Relaxed structures: CoPtGe2

In CoPtGe2, one Co atom in 8 was replaced by Fe, Ru or Au. All runs used one cell of 32 atoms, in which the atoms and the lattice relaxed.

CoPtGe2 (P21/m), relaxed in r2SCAN+rVV10:
{"group": "P2_1/m", "cell": {"a": 5.349, "b": 3.547, "c": 6.089, "beta": 90.39}, "sites": [["Co", "2e", 0.0033, 0.75, 0.2986], ["Ge", "2e", 0.1678, 0.75, 0.9154], ["Ge", "2e", 0.2823, 0.25, 0.4192], ["Pt", "2e", 0.4989, 0.25, 0.7956]]}

CoPtGe2 (P21/m), relaxed in HSE06:
{"group": "P2_1/m", "cell": {"a": 5.369, "b": 3.518, "c": 6.092, "beta": 90.51}, "sites": [["Co", "2e", 0.0024, 0.75, 0.3008], ["Ge", "2e", 0.165, 0.75, 0.9159], ["Ge", "2e", 0.2846, 0.25, 0.4215], ["Pt", "2e", 0.4998, 0.75, 0.2031]]}

CoPtGe2 (P21/m), relaxed in HISS:
{"group": "P2_1/m", "cell": {"a": 5.352, "b": 3.487, "c": 6.066, "beta": 90.55}, "sites": [["Co", "2e", 0.0018, 0.75, 0.3007], ["Ge", "2e", 0.1635, 0.75, 0.9171], ["Ge", "2e", 0.2851, 0.25, 0.4227], ["Pt", "2e", 0.4989, 0.75, 0.2033]]}

Fe substituting for Co in CoPtGe2 (P21/m), 1 in 8, relaxed in r2SCAN:
32
Lattice="-5.3222 0 -6.1398 5.4171 0 -6.1347 -5.3696 -7.0881 -0.0026" pbc="T T T"
Pt -2.573 -4.43 -11.007
Co 0.093 -0.877 -10.451
Ge -3.789 -6.188 -9.701
Ge -3.789 -2.672 -9.701
Ge -1.423 -4.43 -8.713
Ge -1.45 -0.884 -8.716
Co -5.318 -6.218 -7.953
Co -5.318 -2.642 -7.953
Co 0.049 -2.643 -7.967
Pt -8.001 -6.191 -7.411
Pt -2.629 -6.2 -7.406
Pt -2.629 -2.66 -7.406
Ge -4.414 -4.43 -6.655
Ge 0.941 -4.43 -6.629
Ge -4.406 -0.88 -6.643
Ge 0.964 -0.892 -6.64
Ge -6.233 -6.209 -5.632
Ge -0.863 -6.189 -5.628
Ge -6.233 -2.652 -5.632
Ge -0.863 -2.671 -5.628
Pt -2.664 -4.43 -4.868
Pt -2.643 -0.884 -4.869
Pt 2.726 -0.888 -4.866
Co -5.324 -4.43 -4.329
Fe 0.048 -4.43 -4.317
Co 0.046 -0.895 -4.313
Ge -3.842 -6.204 -3.564
Ge -3.842 -2.657 -3.564
Ge -1.474 -4.43 -2.584
Ge -1.497 -0.888 -2.578
Co -5.368 -6.217 -1.833
Pt -2.679 -2.669 -1.271

Fe substituting for Co in CoPtGe2 (P21/m), 1 in 8, relaxed in PBEsol:
32
Lattice="-5.3069 0 -6.0844 5.401 0 -6.0788 -5.354 -7.0801 -0.0028" pbc="T T T"
Pt -2.559 -4.425 -10.93
Co 0.104 -0.876 -10.344
Ge -3.772 -6.183 -9.62
Ge -3.772 -2.667 -9.62
Ge -1.427 -4.425 -8.627
Ge -1.453 -0.883 -8.629
Co -5.314 -6.213 -7.892
Co -5.314 -2.637 -7.892
Co 0.037 -2.64 -7.905
Pt -7.988 -6.182 -7.322
Pt -2.632 -6.192 -7.317
Pt -2.632 -2.658 -7.317
Ge -4.408 -4.425 -6.615
Ge 0.933 -4.425 -6.588
Ge -4.398 -0.879 -6.599
Ge 0.956 -0.891 -6.596
Ge -6.209 -6.202 -5.565
Ge -0.856 -6.184 -5.56
Ge -0.856 -2.666 -5.56
Ge -6.209 -2.648 -5.565
Pt -2.645 -4.425 -4.847
Pt -2.625 -0.884 -4.847
Pt 2.729 -0.886 -4.844
Co -5.297 -4.425 -4.281
Fe 0.059 -4.425 -4.271
Co 0.057 -0.894 -4.262
Ge -3.823 -6.196 -3.539
Ge -3.823 -2.654 -3.539
Ge -1.476 -4.425 -2.554
Ge -1.5 -0.887 -2.547
Co -5.364 -6.21 -1.826
Pt -2.681 -2.668 -1.237

Fe substituting for Co in CoPtGe2 (P21/m), 1 in 8, relaxed in r2SCAN+rVV10:
32
Lattice="-5.3134 0 -6.112 5.4093 0 -6.1079 -5.3614 -7.0566 -0.002" pbc="T T T"
Pt -2.566 -4.41 -10.966
Co 0.097 -0.872 -10.397
Ge -3.776 -6.161 -9.656
Ge -3.776 -2.66 -9.656
Ge -1.425 -4.41 -8.675
Ge -1.453 -0.88 -8.678
Co -5.313 -6.191 -7.924
Co -5.313 -2.629 -7.924
Co 0.047 -2.631 -7.939
Pt -7.991 -6.163 -7.368
Pt -2.627 -6.171 -7.365
Pt -2.627 -2.649 -7.365
Ge -4.413 -4.41 -6.627
Ge 0.936 -4.41 -6.602
Ge -4.404 -0.876 -6.614
Ge 0.957 -0.888 -6.612
Ge -6.217 -6.181 -5.605
Ge -0.856 -6.162 -5.602
Ge -0.856 -2.659 -5.602
Ge -6.217 -2.639 -5.605
Pt -2.656 -4.41 -4.854
Pt -2.636 -0.88 -4.856
Pt 2.725 -0.884 -4.854
Co -5.312 -4.41 -4.303
Fe 0.052 -4.41 -4.292
Co 0.049 -0.892 -4.287
Ge -3.829 -6.176 -3.547
Ge -3.829 -2.645 -3.547
Ge -1.477 -4.41 -2.574
Ge -1.501 -0.884 -2.568
Co -5.363 -6.19 -1.831
Pt -2.677 -2.658 -1.256

Fe substituting for Co in CoPtGe2 (P21/m), 1 in 8, relaxed in HSE06:
32
Lattice="-5.3405 0 -6.1299 5.459 0 -6.1449 -5.3997 -6.948 0.0075" pbc="T T T"
Pt -2.573 -4.342 -11.015
Co 0.106 -0.85 -10.432
Ge -3.769 -6.062 -9.669
Ge -3.769 -2.623 -9.669
Ge -1.421 -4.342 -8.734
Ge -1.47 -0.866 -8.734
Co -5.328 -6.101 -7.963
Co -5.328 -2.584 -7.963
Co 0.07 -2.577 -7.994
Pt -8.021 -6.058 -7.376
Pt -2.623 -6.067 -7.382
Pt -2.623 -2.618 -7.382
Ge -4.451 -4.342 -6.64
Ge 0.939 -4.342 -6.629
Ge -4.432 -0.861 -6.627
Ge 0.968 -0.876 -6.635
Ge -6.237 -6.089 -5.623
Ge -0.843 -6.067 -5.636
Ge -6.237 -2.596 -5.623
Ge -0.843 -2.618 -5.636
Pt -2.682 -4.342 -4.878
Pt -2.658 -0.867 -4.88
Pt 2.741 -0.87 -4.887
Co -5.349 -4.342 -4.3
Fe 0.054 -4.342 -4.309
Co 0.047 -0.887 -4.294
Ge -3.838 -6.081 -3.532
Ge -3.838 -2.604 -3.532
Ge -1.491 -4.342 -2.612
Ge -1.529 -0.871 -2.596
Co -5.389 -6.108 -1.849
Pt -2.681 -2.627 -1.246

Ru substituting for Co in CoPtGe2 (P21/m), 1 in 8, relaxed in r2SCAN:
32
Lattice="-5.3498 0 -6.1658 5.4444 0 -6.1599 -5.3971 -7.0948 -0.0029" pbc="T T T"
Pt -2.552 -4.434 -11.058
Co 0.095 -0.87 -10.492
Ge -3.762 -6.221 -9.719
Ge -3.762 -2.648 -9.719
Ge -1.448 -0.88 -8.762
Ge -1.422 -4.434 -8.749
Co -5.343 -6.223 -7.974
Co -5.343 -2.645 -7.974
Co 0.051 -2.639 -8.009
Pt -8.048 -6.227 -7.435
Pt -2.641 -6.208 -7.445
Pt -2.641 -2.661 -7.445
Ge -4.44 -4.434 -6.684
Ge 0.973 -4.434 -6.689
Ge -4.434 -0.887 -6.667
Ge 0.963 -0.886 -6.664
Ge -6.264 -6.218 -5.657
Ge -0.885 -6.231 -5.688
Ge -6.264 -2.651 -5.657
Ge -0.885 -2.638 -5.688
Pt -2.719 -4.434 -4.891
Pt -2.658 -0.892 -4.898
Pt 2.739 -0.882 -4.895
Co -5.355 -4.434 -4.347
Ru 0.04 -4.434 -4.298
Co 0.048 -0.904 -4.33
Ge -3.868 -6.214 -3.582
Ge -3.868 -2.654 -3.582
Ge -1.495 -0.894 -2.599
Ge -1.56 -4.434 -2.543
Co -5.394 -6.229 -1.849
Pt -2.698 -2.641 -1.269

Ru substituting for Co in CoPtGe2 (P21/m), 1 in 8, relaxed in PBEsol:
32
Lattice="-5.3349 0 -6.1112 5.4294 0 -6.1056 -5.3822 -7.0833 -0.0028" pbc="T T T"
Pt -2.54 -4.427 -10.98
Co 0.107 -0.868 -10.389
Ge -3.744 -6.217 -9.639
Ge -3.744 -2.637 -9.639
Ge -1.426 -4.427 -8.664
Ge -1.449 -0.878 -8.677
Co -5.34 -6.214 -7.917
Co -5.34 -2.64 -7.917
Co 0.038 -2.636 -7.949
Pt -2.645 -6.198 -7.357
Pt -2.645 -2.656 -7.357
Pt -8.036 -6.219 -7.345
Ge -4.433 -4.427 -6.644
Ge 0.964 -4.427 -6.646
Ge -4.427 -0.887 -6.624
Ge 0.955 -0.884 -6.621
Ge -6.241 -6.208 -5.591
Ge -0.876 -6.22 -5.624
Ge -6.241 -2.646 -5.591
Ge -0.876 -2.634 -5.624
Pt -2.697 -4.427 -4.867
Pt -2.64 -0.893 -4.877
Pt 2.742 -0.878 -4.874
Co -5.329 -4.427 -4.299
Ru 0.051 -4.427 -4.252
Co 0.06 -0.903 -4.281
Ge -3.85 -6.203 -3.556
Ge -3.85 -2.651 -3.556
Ge -1.496 -0.893 -2.569
Ge -1.561 -4.427 -2.51
Co -5.391 -6.219 -1.843
Pt -2.701 -2.636 -1.234

Ru substituting for Co in CoPtGe2 (P21/m), 1 in 8, relaxed in r2SCAN+rVV10:
32
Lattice="-5.3406 0 -6.138 5.4362 0 -6.1332 -5.3884 -7.0636 -0.0024" pbc="T T T"
Pt -2.545 -4.415 -11.018
Co 0.1 -0.864 -10.439
Ge -3.749 -6.194 -9.674
Ge -3.749 -2.635 -9.674
Ge -1.423 -4.415 -8.711
Ge -1.451 -0.875 -8.724
Co 0.048 -2.626 -7.98
Co -5.337 -6.198 -7.944
Co -5.337 -2.632 -7.944
Pt -8.037 -6.2 -7.392
Pt -2.64 -6.179 -7.404
Pt -2.64 -2.65 -7.404
Ge -4.439 -4.415 -6.657
Ge 0.966 -4.415 -6.663
Ge -4.431 -0.884 -6.638
Ge 0.958 -0.882 -6.636
Ge -0.878 -6.203 -5.663
Ge -0.878 -2.626 -5.663
Ge -6.248 -6.191 -5.629
Ge -6.248 -2.638 -5.629
Pt -2.711 -4.415 -4.877
Pt -2.65 -0.889 -4.884
Pt 2.739 -0.877 -4.882
Co -5.343 -4.415 -4.321
Ru 0.043 -4.415 -4.274
Co 0.052 -0.902 -4.304
Ge -3.856 -6.187 -3.565
Ge -3.856 -2.643 -3.565
Ge -1.499 -0.89 -2.588
Ge -1.563 -4.415 -2.532
Co -5.388 -6.203 -1.846
Pt -2.696 -2.63 -1.254

Ru substituting for Co in CoPtGe2 (P21/m), 1 in 8, relaxed in HSE06:
32
Lattice="-5.3622 0 -6.1522 5.4762 0 -6.163 -5.4192 -6.9729 0.0054" pbc="T T T"
Pt -2.549 -4.358 -11.067
Co 0.105 -0.834 -10.463
Ge -3.744 -6.102 -9.687
Ge -3.744 -2.614 -9.687
Ge -1.416 -4.358 -8.766
Ge -1.471 -0.863 -8.768
Co -5.347 -6.122 -7.969
Co -5.347 -2.594 -7.969
Co 0.067 -2.575 -8.021
Pt -8.058 -6.11 -7.398
Pt -2.636 -6.086 -7.421
Pt -2.636 -2.63 -7.421
Ge -4.475 -4.358 -6.663
Ge 0.965 -4.358 -6.691
Ge 0.968 -0.871 -6.652
Ge -4.451 -0.872 -6.646
Ge -0.867 -6.123 -5.694
Ge -0.867 -2.593 -5.694
Ge -6.259 -6.118 -5.636
Ge -6.259 -2.598 -5.636
Pt -2.727 -4.358 -4.902
Pt -2.669 -0.878 -4.902
Pt 2.75 -0.865 -4.908
Co -5.369 -4.358 -4.315
Ru 0.046 -4.358 -4.286
Co 0.048 -0.91 -4.305
Ge -3.866 -6.109 -3.553
Ge -3.866 -2.608 -3.553
Ge -1.575 -4.358 -2.57
Ge -1.528 -0.881 -2.611
Co -5.409 -6.141 -1.858
Pt -2.695 -2.606 -1.246

Au substituting for Co in CoPtGe2 (P21/m), 1 in 8, relaxed in r2SCAN:
32
Lattice="-5.3621 0 -6.113 5.4454 0 -6.097 -5.4037 -7.2311 -0.008" pbc="T T T"
Pt -2.624 -4.519 -10.98
Co 0.088 -0.904 -10.384
Ge -3.721 -6.429 -9.624
Ge -3.721 -2.61 -9.624
Ge -1.471 -4.519 -8.657
Ge -1.43 -0.894 -8.658
Co -5.363 -6.309 -7.936
Co -5.363 -2.73 -7.936
Co 0.04 -2.711 -7.94
Pt -2.661 -6.323 -7.364
Pt -2.661 -2.716 -7.364
Pt -8.061 -6.397 -7.335
Ge 1.045 -4.519 -6.759
Ge -4.457 -0.93 -6.65
Ge -4.464 -4.519 -6.634
Ge 0.947 -0.878 -6.642
Ge -0.896 -6.431 -5.661
Ge -0.896 -2.607 -5.661
Ge -6.276 -6.321 -5.567
Ge -6.276 -2.718 -5.567
Pt -2.706 -4.519 -4.882
Pt -2.671 -0.933 -4.884
Pt 2.733 -0.875 -4.876
Co -5.37 -4.519 -4.263
Co 0.047 -0.904 -4.279
Au 0.025 -4.519 -4.185
Ge -3.865 -6.323 -3.577
Ge -3.865 -2.716 -3.577
Ge -1.472 -0.914 -2.553
Ge -1.657 -4.519 -2.402
Co -5.405 -6.328 -1.843
Pt -2.699 -2.642 -1.222

Au substituting for Co in CoPtGe2 (P21/m), 1 in 8, relaxed in PBEsol:
32
Lattice="-5.3539 0 -6.0533 5.4416 0 -6.0415 -5.3977 -7.2025 -0.0059" pbc="T T T"
Pt -2.614 -4.502 -10.898
Co 0.103 -0.898 -10.275
Ge -3.702 -6.409 -9.537
Ge -3.702 -2.594 -9.537
Ge -1.476 -4.502 -8.569
Ge -1.434 -0.887 -8.571
Co -5.366 -6.275 -7.876
Co -5.366 -2.728 -7.876
Co 0.031 -2.696 -7.882
Pt -2.667 -6.296 -7.27
Pt -2.667 -2.707 -7.27
Pt -8.061 -6.377 -7.238
Ge 1.034 -4.502 -6.718
Ge -4.461 -4.502 -6.577
Ge -4.459 -0.931 -6.604
Ge 0.939 -0.869 -6.598
Ge -0.879 -6.397 -5.596
Ge -0.879 -2.606 -5.596
Ge -6.264 -6.296 -5.493
Ge -6.264 -2.708 -5.493
Pt -2.681 -4.502 -4.852
Pt -2.655 -0.935 -4.86
Pt 2.742 -0.866 -4.854
Co -5.351 -4.502 -4.206
Co 0.06 -0.903 -4.228
Au 0.04 -4.502 -4.125
Ge -3.85 -6.298 -3.547
Ge -3.85 -2.705 -3.547
Ge -1.478 -0.913 -2.523
Ge -1.667 -4.502 -2.368
Co -5.411 -6.307 -1.841
Pt -2.707 -2.626 -1.184

Au substituting for Co in CoPtGe2 (P21/m), 1 in 8, relaxed in r2SCAN+rVV10:
32
Lattice="-5.3529 0 -6.0825 5.4378 0 -6.0682 -5.3954 -7.1996 -0.0072" pbc="T T T"
Pt -2.617 -4.5 -10.933
Co 0.093 -0.898 -10.328
Ge -3.708 -6.401 -9.577
Ge -3.708 -2.598 -9.577
Ge -1.473 -4.5 -8.615
Ge -1.432 -0.889 -8.616
Co -5.357 -6.279 -7.904
Co -5.357 -2.721 -7.904
Co 0.037 -2.699 -7.907
Pt -8.051 -6.37 -7.291
Pt -2.659 -6.295 -7.321
Pt -2.659 -2.704 -7.321
Ge 1.036 -4.5 -6.727
Ge -4.46 -4.5 -6.601
Ge -4.455 -0.927 -6.62
Ge 0.941 -0.873 -6.612
Ge -0.887 -6.4 -5.632
Ge -0.887 -2.6 -5.632
Ge -6.261 -6.294 -5.537
Ge -6.261 -2.705 -5.537
Pt -2.695 -4.5 -4.863
Pt -2.662 -0.93 -4.867
Pt 2.733 -0.87 -4.86
Co 0.051 -0.902 -4.253
Co -5.357 -4.5 -4.237
Au 0.03 -4.5 -4.156
Ge -3.854 -6.296 -3.558
Ge -3.854 -2.703 -3.558
Ge -1.474 -0.911 -2.541
Ge -1.662 -4.5 -2.392
Co -5.4 -6.301 -1.839
Pt -2.698 -2.63 -1.208

Au substituting for Co in CoPtGe2 (P21/m), 1 in 8, relaxed in HSE06:
32
Lattice="-5.341 0 -6.0746 5.4254 0 -6.0601 -5.3832 -7.2131 -0.0073" pbc="T T T"
Pt -2.614 -4.508 -10.93
Co 0.09 -0.904 -10.306
Ge -3.697 -6.415 -9.566
Ge -3.697 -2.601 -9.566
Ge -1.477 -4.508 -8.611
Ge -1.439 -0.893 -8.607
Co -5.344 -6.297 -7.891
Co -5.344 -2.719 -7.891
Co 0.038 -2.703 -7.895
Pt -8.032 -6.381 -7.281
Pt -2.649 -6.304 -7.312
Pt -2.649 -2.713 -7.312
Ge 1.026 -4.508 -6.729
Ge -4.46 -4.508 -6.6
Ge -4.449 -0.933 -6.616
Ge 0.934 -0.87 -6.609
Ge -0.877 -6.419 -5.621
Ge -0.877 -2.597 -5.621
Ge -6.238 -6.307 -5.524
Ge -6.238 -2.71 -5.524
Pt -2.685 -4.508 -4.863
Pt -2.66 -0.93 -4.865
Pt 2.723 -0.874 -4.857
Co -5.343 -4.508 -4.229
Co 0.048 -0.899 -4.239
Au 0.031 -4.508 -4.136
Ge -3.835 -6.31 -3.551
Ge -3.835 -2.707 -3.551
Ge -1.482 -0.91 -2.539
Ge -1.673 -4.508 -2.387
Co -5.387 -6.313 -1.835
Pt -2.691 -2.635 -1.206

Au substituting for Co in CoPtGe2 (P21/m), 1 in 8, relaxed in HISS:
32
Lattice="-5.32 0 -6.0466 5.4062 0 -6.0339 -5.3631 -7.1525 -0.0063" pbc="T T T"
Pt -2.606 -4.47 -10.881
Co 0.089 -0.899 -10.258
Ge -3.68 -6.361 -9.515
Ge -3.68 -2.579 -9.515
Ge -1.47 -4.47 -8.582
Ge -1.439 -0.888 -8.576
Co -5.319 -6.254 -7.853
Co -5.319 -2.687 -7.853
Co 0.042 -2.678 -7.858
Pt -2.634 -6.247 -7.28
Pt -2.634 -2.694 -7.28
Pt -7.998 -6.325 -7.248
Ge 1.013 -4.47 -6.693
Ge -4.455 -4.47 -6.567
Ge -4.434 -0.925 -6.576
Ge 0.929 -0.863 -6.57
Ge -0.865 -6.37 -5.604
Ge -0.865 -2.571 -5.604
Ge -6.204 -6.255 -5.508
Ge -6.204 -2.686 -5.508
Pt -2.678 -4.47 -4.841
Pt -2.652 -0.921 -4.839
Pt 2.711 -0.867 -4.833
Co -5.324 -4.47 -4.214
Co 0.046 -0.889 -4.218
Au 0.028 -4.47 -4.115
Ge -3.816 -6.256 -3.525
Ge -3.816 -2.684 -3.525
Ge -1.482 -0.9 -2.536
Ge -1.672 -4.47 -2.388
Co -5.364 -6.263 -1.824
Pt -2.678 -2.616 -1.202
